Relaxed point defects in MgZr4O9 (C2/m)

Each is one defect in a periodic cell, named by the atoms that it adds and removes. Nearby atoms may have rearranged, and its site needn't be the most stable one. Unless it was free, the lattice is the bulk crystal's, which may come from another functional.

Mg in place of one O atom (Mg9O71Zr32, charge +2), loosely relaxed in r2SCAN:
112
Lattice="-0.1348 -6.8468 5.9769 0.1348 -6.8468 -5.9769 16.1431 -5.1351 -0.0255" pbc="T T T"
Mg 0.199 -6.848 -5.864
Zr 9.589 -10.265 -5.318
O 5.425 -8.568 -5.001
O 12.848 -10.254 -4.911
Zr 3.326 -8.561 -4.917
O 10.466 -8.554 -4.573
Zr 13.605 -11.982 -4.161
O 15.729 -11.987 -4.045
O 4.029 -10.26 -3.588
Zr 6.159 -10.263 -3.596
O 4.069 -6.847 -3.609
Zr 6.17 -6.846 -3.617
O 9.26 -10.269 -3.169
Mg 0.127 -8.914 -3.188
O 2.027 -8.486 -3.217
O 2.025 -5.21 -3.216
Mg 0.125 -4.78 -3.185
O 9.269 -6.841 -3.147
O 7.005 -8.545 -2.859
O 7.011 -11.973 -2.85
O 14.344 -13.609 -2.624
O 14.346 -10.359 -2.625
O 12.21 -11.983 -2.456
Zr 10.096 -11.982 -2.432
Zr 10.101 -8.56 -2.419
O 12.223 -8.592 -2.419
Zr 2.63 -10.295 -1.901
Zr 2.84 -6.848 -1.915
Zr 2.629 -3.4 -1.9
Mg 15.237 -11.985 -1.82
O 0.594 -10.374 -1.838
O 0.594 -3.32 -1.837
O 5.822 -13.694 -1.431
O 5.811 -10.266 -1.446
O 5.742 -6.846 -1.437
Zr 12.829 -13.724 -1.088
O 3.423 -11.997 -1.073
Zr 12.83 -10.242 -1.088
O 3.509 -8.626 -1.08
Zr 12.922 -6.849 -1.097
O 3.507 -5.069 -1.081
O 10.78 -13.69 -1.03
O 10.78 -10.273 -1.027
O 10.838 -6.864 -1.014
O 8.766 -15.407 -0.732
Zr 6.675 -11.976 -0.699
O 8.763 -11.985 -0.726
Zr 6.672 -8.554 -0.704
O 8.757 -8.557 -0.737
Zr 6.677 -5.137 -0.705
O 8.77 -5.133 -0.741
O 13.965 -15.386 -0.403
O 13.855 -11.983 -0.397
O 13.966 -8.579 -0.403
O 14.043 -5.135 -0.331
Mg 16.041 -15.201 -0.14
Mg 16.039 -8.764 -0.141
O 2.429 -6.847 0.282
O 2.113 -13.694 0.392
O 2.113 -10.27 0.354
O 2.114 -3.424 0.354
Mg 0.578 -6.848 0.48
O 7.366 -13.696 0.704
Zr 9.448 -13.689 0.673
O 7.366 -10.279 0.703
Zr 9.441 -10.278 0.673
Zr 9.45 -6.851 0.656
O 7.361 -6.843 0.677
O 7.37 -3.417 0.694
O 12.631 -13.703 1.034
O 5.289 -11.973 0.976
O 12.632 -10.261 1.034
O 5.35 -8.586 1.001
O 5.352 -5.107 0.999
Zr 3.19 -11.98 1.06
Zr 3.292 -8.608 1.078
O 12.714 -6.864 1.065
Zr 3.294 -5.085 1.079
O 10.339 -11.982 1.411
O 10.322 -8.562 1.402
O 10.335 -5.137 1.387
O 15.504 -15.285 1.675
O 15.505 -8.681 1.675
O 15.48 -11.981 1.815
Zr 13.469 -15.348 1.874
Zr 13.475 -11.982 1.886
Zr 13.47 -8.615 1.875
O 3.89 -10.281 2.389
Zr 6.018 -10.278 2.384
O 3.96 -6.846 2.394
Zr 6.04 -6.847 2.395
O 1.878 -8.474 2.611
O 1.881 -5.218 2.612
O 9.134 -10.278 2.831
O 9.116 -6.846 2.806
Mg 16.039 -13.635 3.016
Mg 16.04 -10.328 3.016
O 6.866 -11.994 3.12
O 6.877 -8.569 3.127
O 14.052 -13.702 3.244
O 14.051 -10.262 3.245
Zr 9.991 -11.982 3.572
O 12.099 -11.983 3.596
Zr 9.961 -8.558 3.557
O 12.086 -8.527 3.556
Zr 2.466 -6.847 4.027
O 0.435 -6.847 4.254
O 5.672 -10.274 4.533
Zr 12.786 -10.269 4.88
O 3.288 -8.545 4.903
O 10.704 -10.255 4.962
Zr 6.54 -8.565 5.277

Mg in place of one O atom (Mg9O71Zr32, charge +4), loosely relaxed in r2SCAN:
112
Lattice="-0.1348 -6.8468 5.9769 0.1348 -6.8468 -5.9769 16.1431 -5.1351 -0.0255" pbc="T T T"
Zr 9.605 -10.296 -5.317
O 12.841 -10.251 -4.894
Zr 3.45 -8.55 -4.888
O 5.552 -8.564 -4.918
O 10.369 -8.569 -4.446
O 15.712 -12.087 -4.269
Zr 13.73 -12.061 -4.199
O 4.119 -10.275 -3.582
Zr 6.201 -10.301 -3.598
O 4.096 -6.859 -3.604
Zr 6.197 -6.835 -3.61
O 2.081 -8.587 -3.316
O 2.074 -5.142 -3.273
O 9.15 -10.413 -3.2
O 9.152 -6.725 -3.203
Mg 0.128 -8.516 -2.958
Mg 0.142 -5.17 -2.946
O 6.993 -12.021 -2.815
O 14.303 -10.44 -2.822
O 7.289 -8.565 -2.848
O 14.228 -13.681 -2.745
O 12.213 -12.087 -2.46
Zr 9.46 -8.568 -2.467
Zr 10.101 -12.012 -2.41
Zr 2.623 -10.281 -1.945
Zr 2.676 -6.866 -1.928
Zr 2.686 -3.44 -1.919
O 0.559 -10.272 -1.82
O 12.83 -8.574 -1.832
O 0.623 -6.864 -1.801
O 0.592 -3.445 -1.696
O 5.847 -10.245 -1.468
O 5.832 -6.896 -1.476
O 5.777 -13.722 -1.409
Zr 12.982 -10.564 -1.33
Zr 12.98 -6.583 -1.326
O 3.473 -11.973 -1.066
O 10.816 -10.15 -1.07
O 3.476 -8.583 -1.061
O 10.812 -6.996 -1.074
O 3.506 -5.176 -1.07
Zr 12.922 -13.769 -1.031
O 10.83 -13.7 -0.998
O 8.808 -15.416 -0.721
Zr 6.639 -12.004 -0.69
O 8.78 -11.954 -0.717
O 8.777 -5.186 -0.721
Zr 6.639 -5.136 -0.698
Zr 6.558 -8.568 -0.613
O 8.66 -8.574 -0.569
O 14.06 -15.417 -0.366
O 14.034 -12.084 -0.385
O 14.022 -5.059 -0.382
Mg 0.186 -13.7 0.029
Mg 0.07 -10.281 0.01
Mg 11.635 -8.575 -0.029
Mg 0.155 -6.859 0.012
Mg 0.463 -3.428 0.17
O 2.093 -10.284 0.343
O 2.326 -3.434 0.35
O 2.168 -13.708 0.361
O 2.144 -6.858 0.355
O 7.398 -13.688 0.662
Zr 9.472 -13.691 0.656
O 7.312 -10.335 0.739
Zr 9.339 -10.344 0.694
O 12.94 -9.996 0.746
O 12.937 -7.153 0.746
O 7.315 -6.812 0.732
Zr 9.341 -6.798 0.693
O 7.397 -3.449 0.656
O 5.327 -12.019 1.005
O 5.298 -8.572 1.029
O 5.357 -5.13 1.017
O 12.709 -13.733 1.081
Zr 3.22 -11.992 1.063
Zr 3.18 -8.581 1.065
Zr 3.28 -5.165 1.081
O 10.383 -11.961 1.392
O 10.35 -8.57 1.386
O 10.381 -5.18 1.39
O 15.564 -8.577 1.648
O 15.579 -11.907 1.712
O 15.577 -15.416 1.786
Zr 13.598 -11.926 1.779
Zr 13.617 -15.416 1.949
Zr 13.67 -8.57 2.148
O 3.905 -10.289 2.358
Zr 5.975 -10.28 2.419
O 3.915 -6.86 2.373
Zr 5.986 -6.865 2.429
O 1.928 -8.588 2.713
O 1.936 -5.118 2.671
O 9.136 -10.271 2.828
O 9.133 -6.869 2.827
Mg 0.001 -8.545 3.033
Mg -0.011 -5.198 3.019
O 6.881 -8.576 3.141
O 14.165 -13.55 3.16
O 6.854 -11.966 3.153
O 14.092 -10.308 3.234
O 12.078 -11.903 3.52
Zr 9.966 -11.974 3.567
Zr 9.974 -8.569 3.603
O 12.102 -8.571 3.642
Zr 2.54 -6.854 4.065
O 0.488 -6.852 4.187
O 5.63 -10.267 4.564
Zr 12.787 -10.219 4.948
O 3.362 -8.552 4.918
O 10.693 -10.286 4.979
Zr 6.552 -8.573 5.283

Mg in place of one O atom (Mg9O71Zr32, charge -2), loosely relaxed in r2SCAN:
112
Lattice="-0.1348 -6.8468 5.9769 0.1348 -6.8468 -5.9769 16.1431 -5.1351 -0.0255" pbc="T T T"
Zr 9.62 -10.233 -5.29
O 5.411 -8.589 -4.988
O 12.834 -10.298 -4.923
Zr 3.293 -8.557 -4.895
O 15.671 -12.233 -4.211
Zr 13.679 -12.044 -4.096
O 4.044 -10.27 -3.593
Zr 6.116 -10.274 -3.604
O 4.083 -6.86 -3.58
Zr 6.182 -6.849 -3.548
O 9.356 -10.18 -3.185
O 2.087 -8.556 -3.232
O 8.899 -6.846 -3.168
O 2.086 -5.171 -3.223
Mg 0.124 -5.436 -3.037
Mg 0.074 -8.559 -2.945
O 6.983 -11.972 -2.842
O 6.927 -8.598 -2.822
O 14.172 -13.693 -2.673
O 14.316 -10.327 -2.717
O 12.321 -8.621 -2.497
O 12.19 -11.952 -2.448
Zr 10.14 -11.924 -2.414
Zr 10.155 -8.383 -2.382
Zr 2.671 -10.261 -1.871
Zr 2.672 -6.86 -1.877
Zr 2.562 -3.447 -1.862
O 0.517 -3.492 -1.806
O 0.659 -10.227 -1.721
O 0.658 -6.892 -1.719
O 5.77 -13.694 -1.45
O 5.756 -10.268 -1.413
O 5.826 -6.85 -1.396
O 5.775 -3.424 -1.401
Zr 12.949 -6.845 -1.178
Zr 12.888 -13.696 -1.069
Zr 12.912 -10.246 -1.114
O 10.793 -13.693 -0.969
O 3.483 -11.997 -1.036
O 10.806 -10.276 -0.986
O 3.496 -8.558 -1.016
O 3.474 -5.125 -1.035
O 10.808 -6.848 -0.876
O 8.711 -15.401 -0.72
Zr 6.603 -11.964 -0.698
O 8.706 -11.985 -0.723
Zr 6.681 -8.57 -0.665
O 8.742 -8.558 -0.686
Zr 6.686 -5.128 -0.667
O 8.747 -5.137 -0.683
O 13.833 -15.38 -0.368
O 13.813 -12.008 -0.365
O 14.005 -8.562 -0.418
O 14.004 -5.129 -0.415
Mg 16.022 -18.399 0.035
Mg 16.02 -8.987 0.031
Mg 0.208 -9.996 0.139
Mg 0.217 -7.125 0.144
O 2.116 -13.65 0.373
O 2.237 -10.276 0.397
O 2.232 -6.846 0.397
O 2.107 -3.466 0.366
O 7.215 -13.693 0.65
Zr 9.238 -13.692 0.599
O 7.359 -10.282 0.724
Zr 9.477 -10.305 0.688
O 7.343 -6.849 0.74
Zr 9.434 -6.846 0.73
O 7.367 -3.409 0.727
O 5.298 -11.945 1.011
O 5.31 -8.56 1.016
O 12.676 -6.846 1.001
O 5.312 -5.143 1.004
O 15.636 -16.566 1.13
Zr 3.215 -11.995 1.105
O 15.631 -10.824 1.127
O 12.699 -10.235 1.054
Zr 3.215 -8.557 1.127
Zr 3.21 -5.127 1.095
O 10.375 -12.146 1.349
O 10.374 -15.24 1.351
O 10.295 -8.574 1.422
O 10.297 -5.119 1.423
Zr 13.874 -15.606 1.78
Zr 13.87 -11.777 1.776
O 15.536 -8.309 1.765
Mg 11.714 -13.699 1.908
Zr 13.544 -8.492 1.881
O 3.901 -10.257 2.445
Zr 5.974 -10.264 2.399
O 3.909 -6.847 2.428
Zr 5.985 -6.846 2.397
O 9.219 -10.359 2.793
O 1.909 -8.553 2.779
O 1.947 -5.107 2.753
O 9.162 -6.846 2.868
Mg -0.013 -4.837 2.938
O 14.173 -13.692 3.119
O 6.853 -8.564 3.137
O 6.793 -11.947 3.162
Mg -0.01 -8.557 3.216
O 14.18 -10.215 3.258
O 12.187 -11.917 3.484
O 12.056 -8.588 3.531
Zr 10.022 -12.156 3.595
Zr 10.004 -8.613 3.562
Zr 2.43 -6.824 4.111
O 0.385 -6.779 4.178
Zr 12.78 -10.291 4.864
O 10.675 -10.263 4.992
O 3.263 -8.558 4.952
Zr 6.471 -8.572 5.284

Mg in place of one O atom (Mg9O71Zr32, charge -4), loosely relaxed in r2SCAN:
112
Lattice="-0.1348 -6.8468 5.9769 0.1348 -6.8468 -5.9769 16.1431 -5.1351 -0.0255" pbc="T T T"
Zr 9.59 -10.257 -5.295
O 5.458 -8.578 -5.005
O 12.762 -10.304 -4.895
Zr 3.341 -8.55 -4.914
O 15.672 -12.101 -4.177
Zr 13.672 -11.997 -4.072
Zr 6.124 -10.283 -3.601
O 4.073 -10.244 -3.591
O 4.132 -6.881 -3.585
Zr 6.274 -6.848 -3.564
O 2.078 -8.556 -3.274
O 2.129 -5.205 -3.267
O 9.286 -10.221 -3.185
O 8.725 -6.844 -3.143
Mg 0.12 -5.335 -2.982
O 6.985 -11.987 -2.85
Mg 0.065 -8.553 -2.932
O 6.914 -8.624 -2.813
O 14.176 -13.69 -2.658
O 14.226 -10.326 -2.691
O 12.148 -11.974 -2.458
O 12.313 -8.401 -2.494
Zr 10.1 -11.936 -2.418
Zr 10.081 -8.375 -2.386
Zr 2.662 -10.274 -1.894
Zr 2.683 -6.85 -1.916
Zr 2.622 -3.467 -1.885
O 0.616 -3.608 -1.837
O 0.664 -10.265 -1.736
O 0.679 -6.852 -1.741
O 5.781 -13.697 -1.455
O 5.758 -10.291 -1.412
O 5.833 -6.849 -1.414
O 3.53 -12 -1.077
Zr 12.859 -10.252 -1.105
Zr 13.404 -6.845 -1.093
O 3.541 -5.126 -1.076
O 10.784 -13.693 -0.956
Zr 12.872 -13.696 -1.048
O 10.78 -10.213 -1.029
O 3.479 -8.561 -1.046
O 10.683 -6.849 -0.954
O 8.728 -15.427 -0.72
Zr 6.634 -11.978 -0.702
O 8.721 -11.955 -0.718
Zr 6.631 -8.575 -0.663
O 8.683 -8.575 -0.695
Zr 6.641 -5.117 -0.68
O 8.687 -5.123 -0.7
O 13.755 -15.418 -0.359
O 13.729 -11.973 -0.358
O 14.002 -8.715 -0.376
O 14.002 -4.978 -0.372
Mg 16.029 -8.353 -0.077
Mg 16.026 -5.353 -0.079
Mg 0.272 -9.957 0.132
Mg 0.285 -7.157 0.128
O 2.19 -13.683 0.348
O 2.185 -3.434 0.34
O 2.276 -10.345 0.362
O 2.273 -6.78 0.361
O 7.279 -13.692 0.62
Zr 9.344 -13.692 0.69
O 7.334 -10.274 0.723
Zr 9.444 -10.28 0.684
O 7.321 -6.851 0.734
Zr 9.415 -6.849 0.673
O 7.349 -3.415 0.717
O 5.331 -11.969 0.997
O 5.271 -8.554 0.997
O 12.79 -6.846 0.974
O 5.311 -5.137 1.005
Zr 3.248 -12.029 1.08
O 12.632 -10.23 1.084
Zr 3.119 -8.563 1.09
Zr 3.215 -5.1 1.072
O 10.352 -15.352 1.362
O 10.354 -12.032 1.358
O 15.625 -11.218 1.427
O 10.28 -8.551 1.408
O 10.276 -5.143 1.406
O 15.631 -16.142 1.458
Zr 13.789 -15.574 1.778
Zr 13.793 -11.813 1.77
O 15.537 -8.431 1.803
Zr 13.538 -8.537 1.905
Mg 11.757 -13.693 2.141
O 3.905 -10.262 2.413
Zr 5.956 -10.245 2.381
Zr 5.972 -6.852 2.382
O 3.909 -6.847 2.41
O 1.977 -5.072 2.713
O 9.155 -10.317 2.795
O 1.904 -8.561 2.776
O 9.131 -6.846 2.872
O 14.276 -13.694 2.977
Mg -0.023 -4.937 2.992
O 6.852 -8.557 3.118
O 6.766 -11.91 3.162
O 14.092 -10.22 3.282
Mg 0.029 -8.569 3.335
O 12.18 -12.141 3.483
O 12.02 -8.566 3.527
Zr 9.951 -12.162 3.589
Zr 9.968 -8.6 3.558
Zr 2.483 -6.81 4.087
O 0.474 -6.674 4.137
O 5.63 -10.241 4.568
O 10.651 -10.326 4.948
Zr 12.731 -10.288 4.873
O 3.311 -8.556 4.915
Zr 6.504 -8.56 5.278

Mg in place of one O atom (Mg9O71Zr32, charge +3, atomic moments summing to 0.3 μB), loosely relaxed in r2SCAN:
112
Lattice="-0.1348 -6.8468 5.9769 0.1348 -6.8468 -5.9769 16.1431 -5.1351 -0.0255" pbc="T T T"
Mg 0.15 -6.848 -5.909
Zr 9.579 -10.265 -5.332
O 5.413 -8.625 -5.055
Zr 3.324 -8.557 -4.953
O 12.881 -10.274 -4.859
O 10.462 -8.56 -4.579
Zr 13.679 -11.981 -4.078
O 15.802 -11.983 -4.062
O 4.136 -6.846 -3.763
Zr 6.21 -6.847 -3.705
O 4.004 -10.296 -3.601
Zr 6.165 -10.269 -3.621
O 9.233 -10.262 -3.182
Mg 0.157 -8.812 -3.204
O 9.259 -6.841 -3.16
Mg 0.155 -4.881 -3.202
O 2.117 -8.434 -3.15
O 2.114 -5.261 -3.148
O 7.021 -11.979 -2.876
O 6.969 -8.515 -2.867
O 14.41 -13.531 -2.515
Zr 10.086 -11.981 -2.456
O 12.2 -11.98 -2.453
O 14.411 -10.434 -2.514
Zr 10.096 -8.564 -2.428
O 12.22 -8.612 -2.409
Zr 2.637 -10.232 -1.898
Zr 3.251 -6.847 -1.905
Zr 2.637 -3.464 -1.897
O 0.611 -10.324 -1.838
O 0.612 -3.368 -1.839
O 5.806 -13.694 -1.456
Mg 15.249 -11.983 -1.527
O 5.825 -10.276 -1.485
O 5.53 -6.847 -1.475
Zr 12.809 -13.726 -1.074
O 3.374 -11.987 -1.143
Zr 12.806 -10.24 -1.07
O 3.635 -8.697 -1.051
Zr 12.913 -6.845 -1.058
O 3.636 -4.998 -1.051
O 10.76 -13.686 -1.048
O 10.756 -10.271 -1.04
O 10.827 -6.877 -1.003
O 8.728 -8.556 -0.76
O 8.742 -5.134 -0.766
O 8.765 -15.41 -0.743
Zr 6.689 -11.976 -0.738
O 8.764 -11.983 -0.733
Zr 6.651 -8.565 -0.725
Zr 6.655 -5.126 -0.725
O 13.957 -15.385 -0.385
O 13.958 -8.58 -0.382
O 13.748 -11.983 -0.327
O 14.058 -5.135 -0.31
Mg 16.023 -15.193 -0.124
Mg 16.02 -8.771 -0.126
O 2.452 -6.846 0.126
O 2.119 -10.269 0.344
O 2.121 -3.426 0.345
O 2.106 -13.694 0.355
Zr 9.419 -6.852 0.638
O 7.313 -6.843 0.606
O 7.365 -13.697 0.659
Zr 9.467 -13.689 0.66
O 7.357 -10.27 0.676
Zr 9.439 -10.279 0.662
O 7.354 -3.429 0.66
O 5.277 -11.916 0.922
Zr 3.187 -11.984 1.024
Zr 3.317 -8.62 1.047
O 5.364 -8.586 1.003
Zr 3.321 -5.072 1.048
O 5.366 -5.109 1.003
O 12.583 -13.733 1.051
O 12.587 -10.231 1.054
O 12.748 -6.842 1.117
Mg 0.978 -6.844 1.283
O 10.349 -11.981 1.407
O 10.302 -8.555 1.387
O 10.302 -5.14 1.37
O 15.501 -15.351 1.698
O 15.505 -8.615 1.698
O 15.372 -11.982 1.77
Zr 13.456 -15.347 1.887
Zr 13.403 -11.982 1.894
Zr 13.46 -8.615 1.887
Zr 6.021 -10.273 2.358
O 3.864 -10.245 2.374
O 1.752 -8.326 2.439
O 3.936 -6.847 2.355
Zr 6.033 -6.847 2.379
O 1.755 -5.366 2.441
O 9.124 -10.284 2.823
O 9.089 -6.848 2.787
Mg 15.968 -13.713 3.05
O 6.83 -12.024 3.111
Mg 15.969 -10.25 3.051
O 6.885 -8.565 3.1
O 14.019 -13.719 3.265
O 14.019 -10.247 3.264
Zr 9.955 -8.553 3.54
Zr 9.982 -11.983 3.571
O 12.084 -11.987 3.637
O 12.08 -8.505 3.56
Zr 2.441 -6.848 4.033
O 0.406 -6.846 4.218
O 5.682 -10.265 4.491
O 3.239 -8.555 4.833
Zr 12.781 -10.275 4.918
O 10.702 -10.247 4.969
Zr 6.552 -8.567 5.237

Mg in place of one O atom (Mg9O71Zr32, charge +1, atomic moments summing to 0.3 μB), loosely relaxed in r2SCAN:
112
Lattice="-0.1348 -6.8468 5.9769 0.1348 -6.8468 -5.9769 16.1431 -5.1351 -0.0255" pbc="T T T"
Mg 0.198 -6.847 -5.866
Zr 9.59 -10.264 -5.319
O 5.429 -8.56 -4.995
O 12.84 -10.259 -4.918
Zr 3.325 -8.555 -4.911
O 10.46 -8.554 -4.574
Zr 13.62 -11.982 -4.159
O 15.726 -11.985 -4.045
O 4.039 -10.262 -3.582
Zr 6.151 -10.265 -3.593
O 4.051 -6.847 -3.578
Zr 6.146 -6.847 -3.602
O 9.264 -10.268 -3.166
O 2.013 -8.509 -3.234
O 2.011 -5.186 -3.233
Mg 0.118 -8.933 -3.148
O 9.274 -6.841 -3.143
Mg 0.117 -4.76 -3.146
O 7.002 -8.55 -2.86
O 7.009 -11.973 -2.848
O 14.321 -13.604 -2.641
O 14.323 -10.363 -2.641
O 12.196 -11.983 -2.462
Zr 10.096 -11.982 -2.43
Zr 10.106 -8.559 -2.418
O 12.217 -8.592 -2.427
Zr 2.63 -10.305 -1.894
Zr 2.731 -6.848 -1.904
Zr 2.629 -3.391 -1.893
Mg 15.26 -11.984 -1.803
O 0.603 -10.432 -1.825
O 0.603 -3.261 -1.824
O 5.829 -13.694 -1.427
O 5.815 -10.269 -1.438
O 5.788 -6.846 -1.432
Zr 12.834 -13.724 -1.087
O 3.441 -12.007 -1.074
Zr 12.836 -10.242 -1.087
O 3.5 -8.611 -1.098
Zr 12.931 -6.853 -1.099
O 3.498 -5.084 -1.099
O 10.778 -13.691 -1.026
O 10.779 -10.273 -1.024
O 10.838 -6.864 -1.012
O 8.763 -15.406 -0.732
Zr 6.67 -11.979 -0.693
O 8.76 -11.986 -0.724
Zr 6.674 -8.556 -0.702
O 8.76 -8.558 -0.736
Zr 6.68 -5.135 -0.703
O 8.772 -5.132 -0.742
O 13.944 -15.383 -0.405
O 13.84 -11.984 -0.405
O 13.945 -8.582 -0.405
O 14.045 -5.136 -0.336
Mg 16.065 -15.038 -0.151
Mg 16.062 -8.928 -0.152
O 2.428 -6.846 0.295
O 2.116 -13.694 0.394
O 2.16 -10.282 0.35
Mg 0.542 -6.845 0.422
O 2.162 -3.411 0.351
O 7.366 -13.696 0.713
Zr 9.443 -13.689 0.675
O 7.37 -10.282 0.708
Zr 9.442 -10.278 0.675
Zr 9.452 -6.851 0.657
O 7.369 -6.843 0.687
O 7.373 -3.414 0.699
O 12.63 -13.7 1.037
O 5.293 -11.983 0.982
O 12.63 -10.264 1.037
O 5.351 -8.586 0.994
O 5.353 -5.107 0.993
Zr 3.188 -11.986 1.066
Zr 3.279 -8.605 1.06
O 12.705 -6.859 1.058
Zr 3.281 -5.088 1.061
O 10.333 -11.983 1.412
O 10.319 -8.562 1.402
O 10.324 -5.136 1.388
O 15.501 -15.303 1.665
O 15.501 -8.663 1.666
O 15.48 -11.983 1.82
Zr 13.48 -15.354 1.861
Zr 13.487 -11.982 1.883
Zr 13.48 -8.609 1.862
O 3.899 -10.278 2.394
Zr 6.009 -10.276 2.386
O 3.97 -6.846 2.398
Zr 6.033 -6.847 2.394
O 1.893 -8.475 2.611
O 1.895 -5.217 2.612
O 9.138 -10.279 2.833
O 9.122 -6.848 2.809
Mg 16.047 -13.626 3.011
Mg 16.047 -10.338 3.01
O 6.862 -11.989 3.119
O 6.872 -8.569 3.128
O 14.053 -13.705 3.242
O 14.052 -10.259 3.242
O 12.079 -8.526 3.549
Zr 9.997 -11.982 3.575
O 12.098 -11.983 3.594
Zr 9.966 -8.558 3.559
Zr 2.468 -6.848 4.023
O 0.442 -6.846 4.251
O 5.675 -10.271 4.54
Zr 12.796 -10.265 4.878
O 3.307 -8.534 4.902
O 10.704 -10.254 4.964
Zr 6.536 -8.563 5.283

Mg in place of one O atom (Mg9O71Zr32, charge -1, atomic moments summing to 0.7 μB), loosely relaxed in r2SCAN:
112
Lattice="-0.1348 -6.8468 5.9769 0.1348 -6.8468 -5.9769 16.1431 -5.1351 -0.0255" pbc="T T T"
Zr 9.619 -10.237 -5.305
O 5.415 -8.584 -4.989
O 12.829 -10.281 -4.919
Zr 3.288 -8.559 -4.889
O 15.654 -12.216 -4.195
Zr 13.672 -12.019 -4.085
O 4.047 -10.267 -3.595
Zr 6.119 -10.27 -3.605
O 4.076 -6.861 -3.584
Zr 6.165 -6.851 -3.558
O 9.338 -10.199 -3.197
O 2.078 -8.557 -3.228
O 8.936 -6.847 -3.167
O 2.085 -5.167 -3.222
Mg 0.116 -5.405 -3.009
Mg 0.065 -8.559 -2.937
O 6.99 -11.969 -2.843
O 6.943 -8.59 -2.828
O 14.158 -13.693 -2.665
O 14.281 -10.285 -2.709
O 12.268 -8.42 -2.536
Zr 10.134 -11.941 -2.429
O 12.183 -11.94 -2.449
Zr 10.101 -8.431 -2.384
Zr 2.669 -10.262 -1.873
Zr 2.668 -6.858 -1.876
Zr 2.571 -3.453 -1.86
O 0.52 -3.504 -1.793
O 0.653 -10.238 -1.713
O 0.651 -6.882 -1.714
O 5.777 -13.695 -1.45
O 5.759 -10.266 -1.418
O 5.814 -6.85 -1.404
O 5.778 -3.426 -1.405
Zr 12.886 -13.694 -1.067
Zr 12.915 -10.256 -1.105
Zr 13.004 -6.845 -1.111
O 10.788 -13.692 -0.989
O 3.488 -11.996 -1.032
O 10.815 -10.231 -1.017
O 3.498 -8.558 -1.016
O 3.48 -5.126 -1.03
O 10.823 -6.848 -0.944
O 8.727 -15.413 -0.73
Zr 6.603 -11.964 -0.702
O 8.721 -11.975 -0.734
Zr 6.665 -8.566 -0.669
O 8.741 -8.558 -0.697
Zr 6.67 -5.134 -0.668
O 8.745 -5.137 -0.692
O 13.801 -15.398 -0.382
O 13.793 -11.989 -0.382
O 13.994 -8.573 -0.414
O 13.993 -5.118 -0.412
Mg 16.062 -18.388 0.062
Mg 16.061 -8.996 0.06
Mg 0.242 -9.992 0.153
Mg 0.242 -7.128 0.151
O 2.106 -13.646 0.378
O 2.243 -10.271 0.401
O 2.237 -6.85 0.4
O 2.098 -3.47 0.373
O 7.229 -13.694 0.648
Zr 9.244 -13.693 0.576
O 7.37 -10.283 0.714
Zr 9.475 -10.302 0.67
O 7.354 -6.849 0.73
Zr 9.44 -6.846 0.698
O 7.376 -3.408 0.72
O 5.306 -11.952 1.012
O 5.322 -8.56 1.016
O 12.687 -6.846 1.011
O 5.318 -5.141 1.006
O 15.63 -16.543 1.145
Zr 3.217 -11.991 1.108
O 15.63 -10.846 1.143
O 12.698 -10.256 1.056
Zr 3.229 -8.558 1.13
Zr 3.211 -5.129 1.1
O 10.363 -15.234 1.368
O 10.36 -12.149 1.366
O 10.299 -8.573 1.404
O 10.302 -5.121 1.405
Zr 13.89 -15.566 1.766
Zr 13.891 -11.818 1.763
O 15.518 -8.327 1.784
Zr 13.537 -8.517 1.894
Mg 11.728 -13.69 1.974
O 3.912 -10.258 2.446
Zr 5.983 -10.267 2.398
O 3.919 -6.847 2.429
Zr 5.995 -6.846 2.397
O 9.199 -10.34 2.78
O 1.912 -8.555 2.779
O 9.163 -6.846 2.843
O 1.947 -5.109 2.755
Mg -0.02 -4.867 2.968
O 14.216 -13.692 3.137
O 6.862 -8.566 3.138
O 6.809 -11.956 3.159
O 14.144 -10.258 3.268
Mg 0.01 -8.557 3.254
O 12.131 -12.122 3.441
Zr 9.997 -8.598 3.547
O 12.047 -8.6 3.529
Zr 9.965 -12.107 3.593
Zr 2.438 -6.819 4.113
O 0.387 -6.767 4.19
Zr 12.781 -10.281 4.873
O 10.682 -10.31 4.959
O 3.26 -8.558 4.96
Zr 6.473 -8.572 5.282
